Relaxed surfaces of LaCu11Ga (C2/m)

Miller indices refer to the conventional cell with roughly a = 4.9 Å, b = 12.0 Å, c = 6.6 Å, beta = 110.5°. A slab's termination, or an adsorbate's site, needn't be the most stable one. Unless it was free, the lattice is the bulk crystal's, which may come from another functional.

A (010) slab (22 Cu, 2 Ga and 2 La atoms), relaxed in r2SCAN with the first 13 atoms held:
26
Lattice="4.8221 0 0 2.2835 6.1511 0 0 0 26.1735" pbc="T T F"
Cu 5.254 1.97 6.731
Cu 1.852 4.181 6.731
Cu 2.802 2.062 7.363
Cu 4.303 4.089 7.363
Cu 1.186 0.077 8.081
Cu 5.92 6.074 8.081
Cu 4.798 2.225 9.033
Cu 2.308 3.926 9.033
Cu 2.402 1.426 9.735
Cu 4.704 4.725 9.735
La 0 0 11.136
Cu 1.142 3.076 11.136
Ga 3.553 3.076 11.136
Cu 2.402 1.426 12.543
Cu 4.704 4.725 12.543
Cu 4.848 2.197 13.317
Cu 2.258 3.954 13.317
Cu 3.613 0.008 14.129
Cu 3.493 6.143 14.129
Cu 2.402 2.143 14.958
Cu 4.704 4.008 14.958
Cu 4.822 1.376 15.723
Cu 2.284 4.775 15.723
Cu 3.553 3.076 16.988
La 2.411 0 17.128
Ga 1.142 3.076 17.113

A (010) slab (22 Cu, 2 Ga and 2 La atoms), relaxed in r2SCAN with the first 13 atoms held:
26
Lattice="4.8221 0 0 2.2835 6.1511 0 0 0 26.1735" pbc="T T F"
La 2.411 0 6.562
Ga 1.142 3.076 6.569
Cu 3.553 3.076 6.695
Cu 4.82 1.381 7.964
Cu 2.286 4.77 7.964
Cu 2.403 2.15 8.73
Cu 4.702 4.001 8.73
Cu 1.206 0 9.554
Cu 3.617 0 9.554
Cu 4.846 2.181 10.378
Cu 2.26 3.97 10.378
Cu 2.402 1.426 11.136
Cu 4.704 4.725 11.136
Cu 1.142 3.076 12.547
Ga 3.553 3.076 12.544
La 0 0 12.573
Cu 2.405 1.356 13.924
Cu 4.7 4.795 13.924
Cu 4.799 2.248 14.641
Cu 2.307 3.904 14.641
Cu 1.182 0.088 15.619
Cu 5.924 6.063 15.619
Cu 2.807 2.055 16.301
Cu 4.299 4.096 16.301
Cu 5.257 1.988 16.947
Cu 1.849 4.163 16.947

A (010) slab with H added as an adsorbate (44 Cu, 4 Ga, 1 H and 4 La atoms), relaxed in r2SCAN with the first 26 atoms held:
53
Lattice="-2.5386 6.1511 0 -7.1056 -6.1511 0 0 0 26.1735" pbc="T T F"
Ga -5.964 -3.076 6.569
La -7.233 0 6.562
La -2.411 0 6.562
Ga -3.68 3.076 6.569
Cu -3.553 -3.076 6.695
Cu -1.269 3.076 6.695
Cu -7.108 -4.77 7.964
Cu -4.82 -1.381 7.964
Cu -4.824 1.381 7.964
Cu -2.537 4.77 7.964
Cu -4.702 -4.001 8.73
Cu -7.225 -2.15 8.73
Cu -2.419 2.15 8.73
Cu -4.942 4.001 8.73
Cu -8.439 0 9.554
Cu -6.028 0 9.554
Cu -3.617 0 9.554
Cu -1.206 0 9.554
Cu -7.082 -3.97 10.378
Cu -4.846 -2.181 10.378
Cu -4.798 2.181 10.378
Cu -2.562 3.97 10.378
Cu -7.224 -1.426 11.136
Cu -2.402 -1.426 11.136
Cu -7.242 1.426 11.136
Cu -2.42 1.426 11.136
Ga -8.368 -3.076 12.538
Cu -5.962 -3.072 12.548
Ga -3.56 -3.075 12.525
Cu -3.681 3.076 12.537
La -4.822 -0.004 12.564
La -0.007 0.001 12.576
Cu -7.209 -1.361 13.945
Cu -7.249 1.322 13.901
Cu -2.429 1.356 13.904
Cu -2.406 -1.393 13.956
Cu -7.113 -3.898 14.642
Cu -4.772 -2.252 14.638
Cu -4.867 2.24 14.622
Cu -2.513 3.905 14.616
Cu -1.185 -0.076 15.599
Cu -8.476 0.052 15.617
Cu -3.647 0.077 15.598
Cu -6.005 -0.078 15.654
Cu -7.738 -2.1 16.325
Cu -6.97 2.016 16.265
Cu -2.097 2.021 16.264
Cu -2.928 -2.076 16.379
Cu -5.4 -2.054 16.922
Cu -4.511 1.905 16.937
Cu -3.053 4.141 16.929
Cu -6.799 -4.242 16.951
H -4.451 3.482 17.63

A (010) slab with H added as an adsorbate (44 Cu, 4 Ga, 1 H and 4 La atoms), relaxed in r2SCAN with the first 26 atoms held:
53
Lattice="-2.5386 6.1511 0 -7.1056 -6.1511 0 0 0 26.1735" pbc="T T F"
Cu -6.674 -4.181 6.731
Cu -5.254 -1.97 6.731
Cu -4.39 1.97 6.731
Cu -2.97 4.181 6.731
Cu -7.624 -2.062 7.363
Cu -2.802 -2.062 7.363
Cu -6.842 2.062 7.363
Cu -2.02 2.062 7.363
Cu -6.008 -0.077 8.081
Cu -1.186 -0.077 8.081
Cu -8.459 0.077 8.081
Cu -3.637 0.077 8.081
Cu -7.13 -3.926 9.033
Cu -4.798 -2.225 9.033
Cu -4.846 2.225 9.033
Cu -2.515 3.926 9.033
Cu -7.224 -1.426 9.735
Cu -2.402 -1.426 9.735
Cu -7.242 1.426 9.735
Cu -2.42 1.426 9.735
Cu -5.964 -3.076 11.136
Ga -3.553 -3.076 11.136
La -4.822 0 11.136
La 0 0 11.136
Cu -3.68 3.076 11.136
Ga -1.269 3.076 11.136
Cu -7.227 -1.405 12.524
Cu -7.241 1.425 12.537
Cu -2.423 1.42 12.543
Cu -2.406 -1.445 12.574
Cu -7.087 -3.96 13.304
Cu -4.862 -2.186 13.309
Cu -4.79 2.198 13.316
Cu -2.572 3.961 13.313
Cu -8.445 0.005 14.128
Cu -6.042 0.006 14.138
Cu -3.624 -0.011 14.133
Cu -1.221 0.004 14.15
Cu -4.697 -3.989 14.947
Cu -7.289 -2.137 14.91
Cu -2.416 2.15 14.957
Cu -5.011 3.973 15.005
Cu -7.091 -4.739 15.725
Cu -4.828 -1.394 15.73
Cu -4.83 1.388 15.713
Cu -2.541 4.765 15.72
Cu -1.291 3.072 17.008
Ga -6.018 -3 17.132
La -7.222 0.02 17.137
La -2.416 0.002 17.101
Cu -6.114 3.033 17.089
Ga -3.693 3.08 17.118
H -4.651 -3.845 18.122

A (010) slab with H added as an adsorbate (44 Cu, 4 Ga, 1 H and 4 La atoms), relaxed in r2SCAN with the first 26 atoms held:
53
Lattice="-2.5386 6.1511 0 -7.1056 -6.1511 0 0 0 26.1735" pbc="T T F"
Cu -6.674 -4.181 6.731
Cu -5.254 -1.97 6.731
Cu -4.39 1.97 6.731
Cu -2.97 4.181 6.731
Cu -7.624 -2.062 7.363
Cu -2.802 -2.062 7.363
Cu -6.842 2.062 7.363
Cu -2.02 2.062 7.363
Cu -6.008 -0.077 8.081
Cu -1.186 -0.077 8.081
Cu -8.459 0.077 8.081
Cu -3.637 0.077 8.081
Cu -7.13 -3.926 9.033
Cu -4.798 -2.225 9.033
Cu -4.846 2.225 9.033
Cu -2.515 3.926 9.033
Cu -7.224 -1.426 9.735
Cu -2.402 -1.426 9.735
Cu -7.242 1.426 9.735
Cu -2.42 1.426 9.735
Cu -5.964 -3.076 11.136
Ga -3.553 -3.076 11.136
La -4.822 0 11.136
La 0 0 11.136
Cu -3.68 3.076 11.136
Ga -1.269 3.076 11.136
Cu -7.234 -1.415 12.529
Cu -2.41 1.415 12.529
Cu -2.402 -1.448 12.56
Cu -7.242 1.448 12.56
Cu -7.076 -3.955 13.329
Cu -4.863 -2.198 13.304
Cu -4.782 2.198 13.304
Cu -2.568 3.955 13.329
Cu -8.434 0.018 14.136
Cu -6.035 0.006 14.111
Cu -3.609 -0.006 14.111
Cu -1.21 -0.018 14.136
Cu -7.288 -2.118 14.931
Cu -2.356 2.118 14.931
Cu -4.637 -3.974 14.994
Cu -5.007 3.974 14.994
Cu -7.106 -4.795 15.748
Cu -4.822 -1.369 15.694
Cu -4.822 1.369 15.694
Cu -2.538 4.795 15.748
Ga -5.985 -3.026 17.028
Ga -3.659 3.026 17.028
Cu -1.269 3.076 16.995
Cu -3.553 -3.076 17.123
La -7.195 0.042 17.143
La -2.449 -0.042 17.143
H -3.553 -3.076 18.65

A (010) slab with S added as an adsorbate (44 Cu, 4 Ga, 4 La and 1 S atoms), relaxed in r2SCAN with the first 26 atoms held:
53
Lattice="-2.5386 6.1511 0 -7.1056 -6.1511 0 0 0 26.1735" pbc="T T F"
Cu -6.674 -4.181 6.731
Cu -5.254 -1.97 6.731
Cu -4.39 1.97 6.731
Cu -2.97 4.181 6.731
Cu -7.624 -2.062 7.363
Cu -2.802 -2.062 7.363
Cu -6.842 2.062 7.363
Cu -2.02 2.062 7.363
Cu -6.008 -0.077 8.081
Cu -1.186 -0.077 8.081
Cu -8.459 0.077 8.081
Cu -3.637 0.077 8.081
Cu -7.13 -3.926 9.033
Cu -4.798 -2.225 9.033
Cu -4.846 2.225 9.033
Cu -2.515 3.926 9.033
Cu -7.224 -1.426 9.735
Cu -2.402 -1.426 9.735
Cu -7.242 1.426 9.735
Cu -2.42 1.426 9.735
Cu -5.964 -3.076 11.136
Ga -3.553 -3.076 11.136
La -4.822 0 11.136
La 0 0 11.136
Cu -3.68 3.076 11.136
Ga -1.269 3.076 11.136
Cu -7.236 -1.418 12.532
Cu -2.387 -1.42 12.539
Cu -7.248 1.412 12.518
Cu -2.405 1.43 12.555
Cu -7.074 -3.934 13.298
Cu -4.838 -2.191 13.309
Cu -4.795 2.201 13.306
Cu -2.56 3.947 13.328
Cu -6.008 -0.01 14.09
Cu -3.577 -0.005 14.126
Cu -8.413 0.013 14.159
Cu -1.184 0.016 14.156
Cu -4.655 -4.018 14.926
Cu -7.184 -2.116 14.966
Cu -2.372 2.154 14.995
Cu -4.858 4.01 14.966
Cu -7.082 -4.671 15.688
Cu -4.773 -1.347 15.71
Cu -4.833 1.344 15.674
Cu -2.486 4.713 15.692
Cu -6.048 3.101 16.946
Cu -8.318 -3.107 17.098
Ga -5.89 -3.036 17.071
Ga -3.685 2.849 17.14
La -2.235 -0.064 17.22
La -7.228 0.039 17.22
S -2.384 4.798 18.157

A (11-1) slab (33 Cu, 3 Ga and 3 La atoms), relaxed in r2SCAN with the first 20 atoms held:
39
Lattice="6.4362 0 0 -0.951 6.586 0 0 0 27.116" pbc="T T F"
Cu 4.588 1.594 6.944
Cu 0.904 4.89 7.546
Cu 2.338 0.781 7.556
Cu 0.404 2.396 7.57
Cu 5.027 3.997 7.564
Cu 3.203 5.776 7.608
Cu 2.68 3.268 8.061
Cu -0.878 6.509 8.089
Cu 1.373 1.559 9.626
Ga 4.218 4.937 9.64
La 4.562 1.612 9.703
Cu 0.169 3.874 9.684
Cu 1.558 5.882 9.756
Cu 2.424 3.544 10.746
Cu -0.764 6.444 11.205
Cu 2.431 0.874 11.749
Cu 0.508 2.397 11.738
Cu 5.022 3.92 11.726
Cu 3.251 5.69 11.738
Cu 0.83 4.936 12.27
Cu 5.047 1.233 12.745
Cu -0.369 3.205 13.823
La 2.861 3.175 13.845
Cu 4.857 5.507 13.793
Ga 2.347 6.485 13.825
Cu 0.825 0.888 13.899
Cu 0.662 5.122 14.996
Cu 4.897 1.431 15.354
Cu 2.374 0.684 15.939
Cu 0.739 2.563 15.92
Cu 5.165 4.003 15.909
Cu 3.202 5.474 15.876
Cu 5.489 6.522 16.551
Cu 3.238 2.809 16.959
Cu 4.108 0.516 17.705
Cu 5.55 2.482 17.802
Cu 4.281 4.817 17.968
Ga 1.413 1.449 18.093
La 1.141 4.749 18.107

A (11-1) slab with H added as an adsorbate (33 Cu, 3 Ga, 1 H and 3 La atoms), relaxed in r2SCAN with the first 20 atoms held:
40
Lattice="6.4362 0 0 -0.951 6.586 0 0 0 27.116" pbc="T T F"
Cu 4.588 1.594 6.944
Cu 0.904 4.89 7.546
Cu 2.338 0.781 7.556
Cu 0.404 2.396 7.57
Cu 5.027 3.997 7.564
Cu 3.203 5.776 7.608
Cu 2.68 3.268 8.061
Cu -0.878 6.509 8.089
Cu 1.373 1.559 9.626
Ga 4.218 4.937 9.64
La 4.562 1.612 9.703
Cu 0.169 3.874 9.684
Cu 1.558 5.882 9.756
Cu 2.424 3.544 10.746
Cu -0.764 6.444 11.205
Cu 2.431 0.874 11.749
Cu 0.508 2.397 11.738
Cu 5.022 3.92 11.726
Cu 3.251 5.69 11.738
Cu 0.83 4.936 12.27
Cu 5.055 1.232 12.755
Cu -0.393 3.201 13.838
Cu 4.872 5.507 13.766
Ga 2.344 6.503 13.816
Cu 0.829 0.893 13.918
La 2.865 3.182 13.86
Cu 0.668 5.124 14.966
Cu 4.89 1.428 15.401
Cu 3.236 5.502 15.837
Cu 0.738 2.559 15.908
Cu 5.172 4.035 15.948
Cu 2.414 0.679 15.954
Cu -0.907 6.51 16.472
Cu 3.264 2.773 16.982
Cu 4.095 0.491 17.802
Cu 5.553 2.49 17.8
Cu 4.237 4.836 18.004
Ga 1.39 1.45 18.064
La 1.181 4.736 18.102
H 3.302 5.823 18.985

A (11-1) slab with S added as an adsorbate (33 Cu, 3 Ga, 3 La and 1 S atoms), relaxed in r2SCAN with the first 20 atoms held:
40
Lattice="6.4362 0 0 -0.951 6.586 0 0 0 27.116" pbc="T T F"
Cu 4.588 1.594 6.944
Cu 0.904 4.89 7.546
Cu 2.338 0.781 7.556
Cu 0.404 2.396 7.57
Cu 5.027 3.997 7.564
Cu 3.203 5.776 7.608
Cu 2.68 3.268 8.061
Cu -0.878 6.509 8.089
Cu 1.373 1.559 9.626
Ga 4.218 4.937 9.64
La 4.562 1.612 9.703
Cu 0.169 3.874 9.684
Cu 1.558 5.882 9.756
Cu 2.424 3.544 10.746
Cu -0.764 6.444 11.205
Cu 2.431 0.874 11.749
Cu 0.508 2.397 11.738
Cu 5.022 3.92 11.726
Cu 3.251 5.69 11.738
Cu 0.83 4.936 12.27
Cu 5.055 1.228 12.753
Cu -0.403 3.208 13.819
La 2.869 3.178 13.844
Cu 4.869 5.512 13.789
Ga 2.358 6.486 13.835
Cu 0.831 0.892 13.916
Cu 0.684 5.105 15.003
Cu 4.882 1.405 15.391
Cu 2.385 0.671 15.946
Cu 0.732 2.591 15.877
Cu 5.161 4.038 15.922
Cu 3.189 5.465 15.916
Cu -0.923 6.489 16.463
Cu 3.197 2.822 16.896
Cu 5.523 2.448 17.713
Cu 4.001 0.56 17.814
Ga 1.347 1.474 18.017
Cu 4.279 4.729 18.02
La 1.111 4.767 18.354
S 3.315 5.847 19.626

A (11-1) slab with S added as an adsorbate (33 Cu, 3 Ga, 3 La and 1 S atoms), relaxed in r2SCAN with the first 20 atoms held:
40
Lattice="6.4362 0 0 -0.951 6.586 0 0 0 27.116" pbc="T T F"
Cu 4.588 1.594 6.944
Cu 0.904 4.89 7.546
Cu 2.338 0.781 7.556
Cu 0.404 2.396 7.57
Cu 5.027 3.997 7.564
Cu 3.203 5.776 7.608
Cu 2.68 3.268 8.061
Cu -0.878 6.509 8.089
Cu 1.373 1.559 9.626
Ga 4.218 4.937 9.64
La 4.562 1.612 9.703
Cu 0.169 3.874 9.684
Cu 1.558 5.882 9.756
Cu 2.424 3.544 10.746
Cu -0.764 6.444 11.205
Cu 2.431 0.874 11.749
Cu 0.508 2.397 11.738
Cu 5.022 3.92 11.726
Cu 3.251 5.69 11.738
Cu 0.83 4.936 12.27
Cu 5.059 1.231 12.742
Cu 4.9 5.512 13.743
Cu -0.35 3.22 13.826
La 2.858 3.189 13.849
Ga 2.335 6.528 13.851
Cu 0.833 0.923 13.954
Cu 0.755 5.072 15.012
Cu 4.887 1.521 15.274
Cu 5.143 4.007 15.909
Cu 3.175 5.479 15.889
Cu 2.372 0.73 16.076
Cu 0.686 2.6 16.056
Cu 5.495 6.43 16.126
Cu 3.187 2.865 16.939
Cu 4.414 0.728 17.518
Cu 4.54 5.233 18.007
Ga 0.753 1.15 18.079
Cu 5.463 2.841 18.097
La 1.333 4.812 18.244
S 3.675 3.603 19.255
